Relaxed surfaces of K2C6ON8 (Fddd)

Miller indices refer to the conventional cell with roughly a = 67.2 Å, b = 13.5 Å, c = 3.8 Å. A slab's termination, or an adsorbate's site, needn't be the most stable one. Unless it was free, the lattice is the bulk crystal's, which may come from another functional.

A (131) slab (96 C, 32 K, 128 N and 16 O atoms), relaxed in r2SCAN with the first 120 atoms held:
272
Lattice="8.699 0 0 1.1814 33.7195 0 0 0 28.7935" pbc="T T F"
N 0.805 1.971 11.997
N 8.459 14.591 12.009
C 4.72 28.718 12
N 4.06 20.796 12.109
N 8.308 10.541 12.173
C 8.317 11.85 12.195
O 0.805 8.629 12.278
K 5.155 9.775 12.327
C 0.805 9.863 12.33
K 3.354 16.661 12.327
C 8.727 30.677 12.329
N 4.45 31.438 12.311
N 0.805 12.545 12.444
N 2.002 10.525 12.545
C 0.805 13.925 12.502
N 8.409 29.389 12.473
C 1.815 2.633 12.626
C 1.993 11.832 12.633
N 5.155 18.801 12.708
C 0.805 19.374 12.733
N 0.805 20.753 12.791
N 2.928 1.861 12.897
N 3.099 12.511 12.918
K 6.955 16.637 12.908
C 9.504 23.435 12.904
N 1.679 3.898 13.029
N 1.851 14.547 13.049
O 9.504 24.669 12.957
O 5.155 25.459 12.99
C 5.155 26.693 13.042
K 7.704 33.491 13.039
N 5.155 29.374 13.156
C 5.155 30.754 13.214
N 9.504 31.327 13.238
C 2.786 4.576 13.314
C 2.964 13.776 13.321
C 3.974 2.484 13.444
N 2.777 5.883 13.402
N 3.974 3.864 13.503
N 6.25 20.739 13.474
C 3.974 6.545 13.616
K 8.323 6.634 13.62
N 1.51 18.689 13.635
C 5.932 19.45 13.617
K 2.606 33.466 13.62
O 3.974 7.779 13.668
C 5.161 4.558 13.751
N 5.17 5.867 13.774
N 1.901 29.331 13.837
N 5.019 1.817 13.937
N 3.974 14.437 13.95
C 1.241 21.409 13.946
N 6.268 3.858 13.978
N 1.21 22.717 14.016
C 1.583 30.603 14.089
N 5.559 27.314 14.211
N 5.86 31.36 14.171
C 6.132 2.563 14.272
K 3.974 23.463 14.332
C 5.59 28.623 14.251
C 4.983 13.725 14.521
C 6.706 21.384 14.542
K 8.323 26.544 14.462
N 6.437 18.648 14.622
N 6.737 22.693 14.583
C 2.015 19.404 14.705
N 7.142 1.851 14.844
N 4.848 12.43 14.816
N 2.388 27.29 14.777
C 2.357 28.598 14.847
N 6.096 14.471 14.856
N 5.945 10.42 15.02
C 5.954 11.73 15.042
N 1.697 20.676 14.956
O 7.142 8.509 15.125
K 2.792 9.654 15.174
C 7.142 9.743 15.177
K 0.992 16.541 15.174
C 6.364 30.557 15.176
N 2.087 31.318 15.158
N 7.142 12.424 15.291
C 7.142 13.804 15.349
N 6.046 29.269 15.32
N 8.338 10.405 15.392
C 8.151 2.512 15.473
C 8.329 11.712 15.48
N 2.792 18.68 15.555
C 7.142 19.253 15.58
N 7.142 20.633 15.638
N 0.565 1.74 15.744
N 0.737 12.39 15.765
K 4.593 16.516 15.755
C 7.142 23.315 15.751
O 7.142 24.549 15.804
O 2.792 25.338 15.837
N 8.016 3.777 15.876
N 8.187 14.427 15.896
C 2.792 26.572 15.889
K 5.341 33.371 15.886
N 2.792 29.254 16.003
C 2.792 30.634 16.061
N 7.142 31.207 16.085
C 0.423 4.456 16.161
N 0.414 5.763 16.249
C 0.602 13.655 16.168
C 1.611 2.363 16.291
N 1.611 3.743 16.35
N 3.887 20.618 16.321
C 1.611 6.425 16.463
K 5.96 6.513 16.467
O 1.611 7.659 16.515
N 7.847 18.569 16.482
C 3.569 19.33 16.464
K 8.942 33.346 16.467
C 2.798 4.437 16.598
N 2.807 5.747 16.621
N 8.237 29.211 16.684
N 2.656 1.696 16.784
N 1.611 14.317 16.797
C 7.577 21.289 16.793
K 2.175 18.097 7.234
C 3.94 20.285 7.293
N 3.587 21.538 7.469
N 6.403 29.535 8.242
N 4.343 19.433 8.25
C 6.516 30.828 8.343
C 3.571 22.036 8.721
N 0.858 12.858 8.997
N 0.649 15.168 9.016
N 3.221 23.275 8.965
O 1.131 10.623 9.094
C 1.664 11.742 9.171
C 1.37 14.062 9.17
K 9.182 23.834 9.187
K 4.243 27.009 9.244
N 6.924 27.48 9.2
C 6.974 28.784 9.214
C 1.218 16.367 9.328
K 6.395 17.208 9.325
N 7.179 31.535 9.252
K 7.222 11.26 9.359
N 3.019 11.828 9.448
N 9.07 17.403 9.402
N 0.768 18.717 9.413
C 4.294 19.871 9.521
N 2.728 14.16 9.565
N 2.561 16.524 9.595
C 3.536 13.003 9.689
C 3.285 15.414 9.752
N 3.911 21.181 9.771
K 9.835 33.248 9.942
C 4.168 2.235 9.992
N 3.909 3.49 9.967
K 5.004 33.076 9.986
N 4.823 13.125 10.088
N 4.534 15.498 10.194
O 7.453 25.535 10.205
N 5.255 1.575 10.339
C 4.925 4.331 10.329
C 3.242 23.727 10.269
C 7.442 26.779 10.274
N 7.578 29.458 10.274
C 7.677 30.839 10.297
N 4.781 5.615 10.357
C 5.25 14.346 10.444
N 4.657 19.094 10.518
C 9.175 19.429 10.513
N 9.195 20.811 10.456
O 2.913 24.918 10.455
N 3.004 31.375 10.512
C 6.302 2.351 10.715
N 6.139 3.726 10.677
C 5.871 6.408 10.722
O 5.676 7.627 10.815
K 2.61 7.391 10.915
C 7.251 4.556 10.989
N 7.106 5.862 10.973
N 6.428 14.655 11.031
N 4.159 29.393 11.015
N 7.419 1.802 11.122
C 3.825 21.642 11.106
N 8.397 3.973 11.313
N 3.57 22.921 11.331
C 3.824 30.734 11.257
N 8.268 31.453 11.298
N 7.924 27.407 11.394
C 7.969 28.728 11.417
C 8.451 2.648 11.497
C 7.363 13.868 11.599
C 9.255 21.469 11.617
N 9.027 18.731 11.678
N 9.165 22.796 11.707
N 7.224 12.54 11.817
C 4.603 19.606 11.769
K 6.529 23.653 11.944
N 4.782 27.394 11.934
K 2.02 26.798 12.11
N 7.576 22.604 16.846
K 1.711 23.241 16.834
N 3.897 3.752 16.879
N 3.252 27.189 17.018
C 7.82 30.453 16.956
N 3.382 31.274 17.047
C 3.762 2.436 17.137
C 3.346 28.509 17.068
K 5.703 26.202 17.237
C 2.568 13.566 17.387
N 3.994 18.484 17.431
C 4.402 21.187 17.426
N 8.748 27.116 17.5
N 3.777 14.199 17.57
N 4.444 22.493 17.577
N 4.766 1.717 17.674
C 8.039 19.241 17.686
C 8.521 28.397 17.688
N 2.331 12.318 17.817
N 8.067 20.581 17.789
C 4.76 13.467 17.996
C 4.054 30.501 18.011
K 0.342 9.313 18.137
C 3.35 11.518 18.1
N 3.935 29.125 18.072
N 4.642 12.093 18.183
N 8.112 31.087 18.159
C 5.852 2.294 18.252
N 3.199 10.222 18.267
N 5.998 14.005 18.265
K 7.935 15.957 18.307
C 4.86 18.974 18.303
N 6.881 1.411 18.438
C 5.72 11.23 18.436
N 4.928 20.36 18.429
O 9.236 25.1 18.414
O 4.18 8.191 18.55
C 4.3 9.408 18.466
N 6.966 11.847 18.528
C 6.895 13.11 18.479
N 5.588 9.964 18.556
C 8.993 26.294 18.572
N 5.876 3.567 18.673
C 5.045 23.008 18.724
N 7.98 18.514 18.833
O 5.161 24.232 18.847
C 8.039 1.88 18.918
N 5.741 18.222 18.939
N 4.735 31.151 18.891
C 7.056 4.087 19.028
N 8.516 28.929 19.007
N 0.369 1.076 19.081
N 8.156 3.241 19.198
N 7.176 5.385 19.174
C 8.397 30.308 19.15
K 3.764 5.542 19.315
C 8.439 5.916 19.401
O 8.581 7.141 19.428
C 6.791 18.97 19.381
C 0.72 3.797 19.492
C 5.689 20.912 19.461
C 1.55 1.641 19.581
N 1.782 3.003 19.586
N 0.846 5.104 19.595
K 6.101 33.374 19.64
N 5.601 22.198 19.699
K 8.066 23.075 19.715
K 2.288 32.253 19.652
N 8.919 26.782 19.89
N 6.648 20.139 20
N 2.455 0.87 20.071
C 8.719 28.025 20.066
N 8.611 30.823 20.43
N 8.672 28.62 21.337
C 8.671 29.859 21.258

A (131) slab (96 C, 32 K, 128 N and 16 O atoms), relaxed in r2SCAN with the first 120 atoms held:
272
Lattice="8.699 0 0 1.1814 33.7195 0 0 0 28.7935" pbc="T T F"
N 0.805 1.971 11.997
N 8.459 14.591 12.009
C 4.72 28.718 12
N 4.06 20.796 12.109
N 8.308 10.541 12.173
C 8.317 11.85 12.195
O 0.805 8.629 12.278
K 5.155 9.775 12.327
C 0.805 9.863 12.33
K 3.354 16.661 12.327
C 8.727 30.677 12.329
N 4.45 31.438 12.311
N 0.805 12.545 12.444
N 2.002 10.525 12.545
C 0.805 13.925 12.502
N 8.409 29.389 12.473
C 1.815 2.633 12.626
C 1.993 11.832 12.633
N 5.155 18.801 12.708
C 0.805 19.374 12.733
N 0.805 20.753 12.791
N 2.928 1.861 12.897
N 3.099 12.511 12.918
K 6.955 16.637 12.908
C 9.504 23.435 12.904
N 1.679 3.898 13.029
N 1.851 14.547 13.049
O 9.504 24.669 12.957
O 5.155 25.459 12.99
C 5.155 26.693 13.042
K 7.704 33.491 13.039
N 5.155 29.374 13.156
C 5.155 30.754 13.214
N 9.504 31.327 13.238
C 2.786 4.576 13.314
C 2.964 13.776 13.321
C 3.974 2.484 13.444
N 2.777 5.883 13.402
N 3.974 3.864 13.503
N 6.25 20.739 13.474
C 3.974 6.545 13.616
K 8.323 6.634 13.62
N 1.51 18.689 13.635
C 5.932 19.45 13.617
K 2.606 33.466 13.62
O 3.974 7.779 13.668
C 5.161 4.558 13.751
N 5.17 5.867 13.774
N 1.901 29.331 13.837
N 5.019 1.817 13.937
N 3.974 14.437 13.95
C 1.241 21.409 13.946
N 6.268 3.858 13.978
N 1.21 22.717 14.016
C 1.583 30.603 14.089
N 5.559 27.314 14.211
N 5.86 31.36 14.171
C 6.132 2.563 14.272
K 3.974 23.463 14.332
C 5.59 28.623 14.251
C 4.983 13.725 14.521
C 6.706 21.384 14.542
K 8.323 26.544 14.462
N 6.437 18.648 14.622
N 6.737 22.693 14.583
C 2.015 19.404 14.705
N 7.142 1.851 14.844
N 4.848 12.43 14.816
N 2.388 27.29 14.777
C 2.357 28.598 14.847
N 6.096 14.471 14.856
N 5.945 10.42 15.02
C 5.954 11.73 15.042
N 1.697 20.676 14.956
O 7.142 8.509 15.125
K 2.792 9.654 15.174
C 7.142 9.743 15.177
K 0.992 16.541 15.174
C 6.364 30.557 15.176
N 2.087 31.318 15.158
N 7.142 12.424 15.291
C 7.142 13.804 15.349
N 6.046 29.269 15.32
N 8.338 10.405 15.392
C 8.151 2.512 15.473
C 8.329 11.712 15.48
N 2.792 18.68 15.555
C 7.142 19.253 15.58
N 7.142 20.633 15.638
N 0.565 1.74 15.744
N 0.737 12.39 15.765
K 4.593 16.516 15.755
C 7.142 23.315 15.751
O 7.142 24.549 15.804
O 2.792 25.338 15.837
N 8.016 3.777 15.876
N 8.187 14.427 15.896
C 2.792 26.572 15.889
K 5.341 33.371 15.886
N 2.792 29.254 16.003
C 2.792 30.634 16.061
N 7.142 31.207 16.085
C 0.423 4.456 16.161
N 0.414 5.763 16.249
C 0.602 13.655 16.168
C 1.611 2.363 16.291
N 1.611 3.743 16.35
N 3.887 20.618 16.321
C 1.611 6.425 16.463
K 5.96 6.513 16.467
O 1.611 7.659 16.515
N 7.847 18.569 16.482
C 3.569 19.33 16.464
K 8.942 33.346 16.467
C 2.798 4.437 16.598
N 2.807 5.747 16.621
N 8.237 29.211 16.684
N 2.656 1.696 16.784
N 1.611 14.317 16.797
C 7.577 21.289 16.793
K 2.191 18.095 7.237
C 3.949 20.293 7.292
N 3.598 21.547 7.469
N 4.351 19.44 8.249
N 6.469 29.536 8.207
C 6.594 30.827 8.299
C 3.578 22.042 8.722
N 0.858 12.858 8.996
N 0.649 15.168 9.017
N 3.225 23.28 8.968
O 1.131 10.623 9.092
C 1.664 11.741 9.17
C 1.37 14.061 9.17
K 9.183 23.848 9.193
N 6.939 27.481 9.191
C 7.004 28.784 9.198
N 7.227 31.536 9.23
C 1.219 16.366 9.328
K 6.397 17.206 9.328
K 4.261 26.98 9.251
K 7.221 11.254 9.362
N 3.019 11.828 9.447
N 9.071 17.403 9.404
N 0.773 18.715 9.413
C 4.299 19.876 9.52
N 2.728 14.16 9.565
N 2.562 16.523 9.593
C 3.537 13.003 9.688
C 3.285 15.413 9.751
N 3.914 21.184 9.772
K 9.841 33.256 9.943
C 4.163 2.228 9.998
N 3.906 3.484 9.972
K 5.031 33.062 9.988
N 4.824 13.124 10.087
N 4.534 15.498 10.193
O 7.434 25.535 10.212
N 5.253 1.571 10.346
C 4.921 4.326 10.331
C 3.241 23.728 10.274
C 7.438 26.781 10.275
N 7.596 29.458 10.266
C 7.698 30.839 10.287
N 4.777 5.61 10.356
C 5.251 14.345 10.444
N 4.659 19.097 10.517
C 9.177 19.43 10.513
N 9.199 20.811 10.456
O 2.907 24.918 10.461
N 3 31.373 10.516
C 6.299 2.348 10.719
N 6.136 3.722 10.679
C 5.866 6.404 10.72
O 5.67 7.623 10.812
K 2.607 7.385 10.916
C 7.248 4.553 10.989
N 7.102 5.859 10.971
N 6.428 14.655 11.031
N 4.159 29.393 11.015
N 7.418 1.8 11.126
C 3.825 21.643 11.107
N 8.395 3.972 11.313
N 3.568 22.921 11.335
C 3.823 30.733 11.259
N 8.273 31.454 11.296
N 7.919 27.408 11.395
C 7.972 28.729 11.415
C 8.449 2.647 11.498
C 7.363 13.868 11.599
C 9.256 21.469 11.616
N 9.028 18.731 11.677
N 9.165 22.795 11.707
N 7.224 12.54 11.817
C 4.604 19.606 11.769
K 6.527 23.65 11.948
N 4.782 27.394 11.934
K 2.019 26.803 12.111
N 7.577 22.603 16.846
K 1.708 23.25 16.841
N 3.897 3.751 16.875
N 3.252 27.188 17.017
C 7.833 30.459 16.951
N 3.39 31.27 17.045
C 3.761 2.438 17.139
C 3.349 28.507 17.066
K 5.722 26.227 17.244
C 2.572 13.567 17.383
N 3.995 18.484 17.431
C 4.403 21.188 17.425
N 8.756 27.123 17.509
N 3.778 14.204 17.567
N 4.446 22.494 17.574
N 4.764 1.723 17.685
C 8.038 19.242 17.686
C 8.548 28.408 17.688
N 2.34 12.316 17.809
N 8.067 20.58 17.789
C 4.765 13.475 17.99
C 4.094 30.492 17.987
K 0.349 9.351 18.122
C 3.363 11.521 18.088
N 3.951 29.12 18.063
N 8.159 31.105 18.138
N 3.216 10.223 18.248
N 4.651 12.1 18.174
C 5.843 2.313 18.264
N 6 14.017 18.256
K 7.95 15.952 18.312
C 4.861 18.975 18.303
C 4.321 9.413 18.442
C 5.733 11.241 18.425
N 4.931 20.361 18.427
O 9.244 25.111 18.431
N 6.882 1.444 18.457
O 4.206 8.195 18.516
N 5.606 9.974 18.537
N 6.975 11.863 18.525
C 6.904 13.127 18.477
C 9.033 26.314 18.583
N 5.85 3.586 18.684
C 5.052 23.01 18.718
N 7.978 18.514 18.834
O 5.18 24.233 18.835
N 4.826 31.145 18.818
C 8.031 1.931 18.944
N 5.739 18.223 18.942
C 7.023 4.125 19.033
N 8.6 28.958 18.998
N 0.371 1.144 19.117
C 8.488 30.339 19.127
N 8.132 3.296 19.213
N 7.126 5.426 19.165
K 3.748 5.571 19.316
C 8.383 5.977 19.382
O 8.505 7.203 19.408
C 6.789 18.971 19.383
C 0.694 3.872 19.484
C 5.691 20.914 19.459
C 1.538 1.73 19.632
N 1.765 3.093 19.585
N 0.804 5.182 19.568
K 2.403 32.337 19.565
N 5.605 22.2 19.696
K 8.059 23.1 19.713
K 6.088 33.412 19.655
N 9.032 26.822 19.893
N 6.648 20.14 20.001
C 8.849 28.07 20.06
N 2.414 0.968 20.176
N 8.757 30.872 20.387
C 8.859 29.921 21.228
N 8.865 28.682 21.321

A (131) slab (96 C, 32 K, 128 N and 16 O atoms), relaxed in r2SCAN with the first 108 atoms held:
272
Lattice="8.699 0 0 1.1814 33.7195 0 0 0 26.8177" pbc="T T F"
O 0.805 8.629 11.29
K 5.155 9.775 11.339
C 0.805 9.863 11.342
K 3.354 16.661 11.339
C 8.727 30.677 11.341
N 4.45 31.438 11.323
N 0.805 12.545 11.456
C 0.805 13.925 11.514
N 8.409 29.389 11.485
C 1.815 2.633 11.638
N 2.002 10.525 11.557
C 1.993 11.832 11.645
N 5.155 18.801 11.72
C 0.805 19.374 11.745
N 0.805 20.753 11.803
N 2.928 1.861 11.909
N 3.099 12.511 11.93
K 6.955 16.637 11.92
C 9.504 23.435 11.916
N 1.679 3.898 12.041
O 9.504 24.669 11.969
O 5.155 25.459 12.002
N 1.851 14.547 12.062
C 5.155 26.693 12.054
K 7.704 33.491 12.051
N 5.155 29.374 12.168
C 5.155 30.754 12.226
C 2.786 4.576 12.326
C 2.964 13.776 12.333
N 9.504 31.327 12.25
N 2.777 5.883 12.414
C 3.974 2.484 12.456
N 3.974 3.864 12.515
N 6.25 20.739 12.486
C 3.974 6.545 12.628
K 8.323 6.634 12.632
N 1.51 18.689 12.648
C 5.932 19.45 12.629
K 2.606 33.466 12.632
O 3.974 7.779 12.68
C 5.161 4.558 12.763
N 5.17 5.867 12.786
N 1.901 29.331 12.849
N 5.019 1.817 12.949
N 6.268 3.858 12.99
N 3.974 14.437 12.962
C 1.241 21.409 12.958
N 1.21 22.717 13.029
C 1.583 30.603 13.101
N 5.559 27.314 13.223
N 5.86 31.36 13.183
C 6.132 2.563 13.285
K 3.974 23.463 13.344
C 5.59 28.623 13.263
C 4.983 13.725 13.533
K 8.323 26.544 13.474
N 6.437 18.648 13.634
C 6.706 21.384 13.554
N 6.737 22.693 13.595
C 2.015 19.404 13.717
N 4.848 12.43 13.828
N 2.388 27.29 13.789
N 7.142 1.851 13.856
N 6.096 14.471 13.868
C 2.357 28.598 13.859
N 5.945 10.42 14.032
N 1.697 20.676 13.968
O 7.142 8.509 14.137
C 5.954 11.73 14.054
K 2.792 9.654 14.186
C 7.142 9.743 14.189
K 0.992 16.541 14.186
C 6.364 30.557 14.188
N 2.087 31.318 14.17
N 7.142 12.424 14.303
N 6.046 29.269 14.332
N 8.338 10.405 14.404
C 7.142 13.804 14.361
C 8.151 2.512 14.485
C 8.329 11.712 14.492
N 2.792 18.68 14.567
C 7.142 19.253 14.592
N 7.142 20.633 14.65
N 0.565 1.74 14.756
N 0.737 12.39 14.777
K 4.593 16.516 14.767
C 7.142 23.315 14.763
O 7.142 24.549 14.816
O 2.792 25.338 14.849
N 8.016 3.777 14.888
N 8.187 14.427 14.909
C 2.792 26.572 14.901
K 5.341 33.371 14.898
N 2.792 29.254 15.015
C 2.792 30.634 15.073
N 7.142 31.207 15.097
C 0.423 4.456 15.173
C 0.602 13.655 15.18
C 1.611 2.363 15.303
N 0.414 5.763 15.261
N 3.887 20.618 15.333
N 1.611 3.743 15.362
C 1.611 6.425 15.475
K 5.96 6.513 15.479
O 1.611 7.659 15.527
N 7.847 18.569 15.495
C 3.569 19.33 15.476
K 8.942 33.346 15.479
N 6.39 19.553 6.895
N 2.086 30.666 7.394
N 3.039 20.192 7.705
K 1.402 18.052 7.82
N 0.669 13.744 7.905
C 7.014 19.36 7.867
C 1.041 14.959 8.045
N 2.583 22.648 8.049
N 1.314 11.506 8.131
C 3.216 21.543 8.054
K 4.171 26.934 8.109
C 1.579 12.765 8.217
K 6.018 16.731 8.187
N 6.614 28.196 8.192
N 7.144 30.644 8.177
C 7.302 29.268 8.309
N 3.234 1.482 8.36
O 2.019 9.389 8.433
C 2.629 30.968 8.384
C 2.314 10.591 8.452
N 2.177 15.482 8.472
N 2.835 13.221 8.652
K 5.607 32.796 8.706
K 0.78 0.319 8.769
N 3.585 10.988 8.797
C 3.126 14.564 8.807
C 3.851 19.944 8.773
K 8.034 8.8 8.902
C 3.853 12.263 8.932
N 7.639 18.811 8.88
O 6.652 26.013 8.853
C 4.094 2.197 8.989
N 4.271 21.275 8.992
O 2.892 24.728 8.995
C 2.997 23.504 9.115
C 7.028 27.159 9.098
N 3.863 3.545 9.161
N 8.421 29.348 9.197
C 8.009 30.701 9.243
N 5.042 12.694 9.345
N 4.281 14.956 9.28
C 4.917 4.304 9.376
N 4.814 5.623 9.429
N 3.19 31.516 9.439
N 5.251 1.562 9.461
N 6.18 3.72 9.615
C 5.228 13.989 9.6
C 6.282 2.332 9.731
C 5.922 6.381 9.675
O 5.782 7.63 9.748
N 4.056 19.008 9.667
N 7.179 5.848 9.839
C 8.264 19.532 9.833
N 8.301 20.867 9.777
C 7.29 4.527 9.892
K 2.784 7.354 9.951
N 6.335 14.556 10.126
N 3.954 29.414 10.129
N 7.425 1.795 10.168
N 8.436 3.962 10.249
C 3.877 21.709 10.256
N 3.385 22.936 10.328
N 7.634 27.48 10.305
C 3.862 30.744 10.312
N 8.229 31.453 10.281
K 6.482 23.831 10.398
C 8.141 28.699 10.39
C 8.444 2.643 10.5
C 7.351 13.831 10.665
N 7.236 12.515 10.844
N 8.872 18.743 10.769
C 8.918 21.507 10.771
N 8.971 22.815 10.813
C 4.463 19.595 10.876
K 1.989 26.6 10.899
N 0.812 1.981 11.022
N 4.619 27.405 11.002
N 8.324 10.527 11.129
C 8.334 11.843 11.144
N 8.436 14.576 11.06
C 4.57 28.714 11.078
N 4.047 20.836 11.236
N 8.25 29.171 15.582
C 2.781 4.444 15.674
N 2.791 5.761 15.689
C 7.726 21.293 15.739
N 2.679 1.711 15.758
N 1.604 14.307 15.796
N 7.677 22.603 15.816
K 1.608 23.408 15.919
C 7.834 30.413 15.942
N 3.879 3.773 15.973
N 3.326 27.193 16.004
C 3.378 28.5 16.047
N 3.424 31.264 16.049
C 3.764 2.457 16.153
C 2.671 13.645 16.318
C 4.155 21.308 16.427
K 5.815 26.176 16.42
N 4.067 18.554 16.537
C 8.435 19.264 16.506
N 4.663 22.527 16.512
N 8.912 27.072 16.49
N 2.679 12.326 16.569
N 3.69 14.493 16.65
C 8.42 28.298 16.562
N 4.78 1.732 16.692
N 8.343 20.594 16.689
K 8.331 8.934 16.867
C 3.825 11.761 16.925
N 3.936 10.44 16.978
N 3.996 29.141 17.041
C 4.032 30.475 16.985
O 5.333 8.657 17.07
C 5.193 9.907 17.142
C 4.833 13.956 17.087
C 5.887 2.299 17.218
N 4.935 12.568 17.202
N 8.241 30.999 17.151
N 6.301 10.665 17.389
C 6.199 11.984 17.441
N 5.865 14.726 17.357
N 9.106 18.492 17.379
N 6.834 1.332 17.537
N 6.074 3.594 17.473
C 4.288 19.306 17.575
N 3.875 20.659 17.621
N 7.252 12.743 17.657
C 5.269 22.848 17.72
C 9.299 26.503 17.703
C 7.021 14.091 17.829
O 9.405 25.279 17.823
N 8.025 28.732 17.825
C 7.262 4.025 17.886
K 3.081 7.488 17.916
N 4.658 31.196 17.938
C 7.989 1.724 18.011
N 7.531 5.3 18.02
K 1.636 15.969 18.049
O 5.645 23.994 17.965
C 8.445 30.063 18.044
K 6.689 17.212 18.112
N 8.28 3.067 18.166
N 0.239 0.805 18.346
C 8.801 5.697 18.365
O 0.397 6.899 18.385
C 0.968 19.039 18.433
N 7.882 14.806 18.458
C 4.995 20.74 18.509
C 0.837 3.523 18.6
N 5.153 19.364 18.641
N 5.683 21.811 18.625
K 6.279 33.276 18.631
N 1.102 4.782 18.687
K 8.126 23.073 18.708
C 1.375 1.329 18.773
N 1.014 27.359 18.769
C 9.08 28.464 18.764
N 1.747 2.544 18.912
C 5.283 30.647 18.951
K 2.196 31.955 18.997
N 9.258 29.815 19.112
N 1.511 19.341 19.424
N 5.907 30.455 19.923
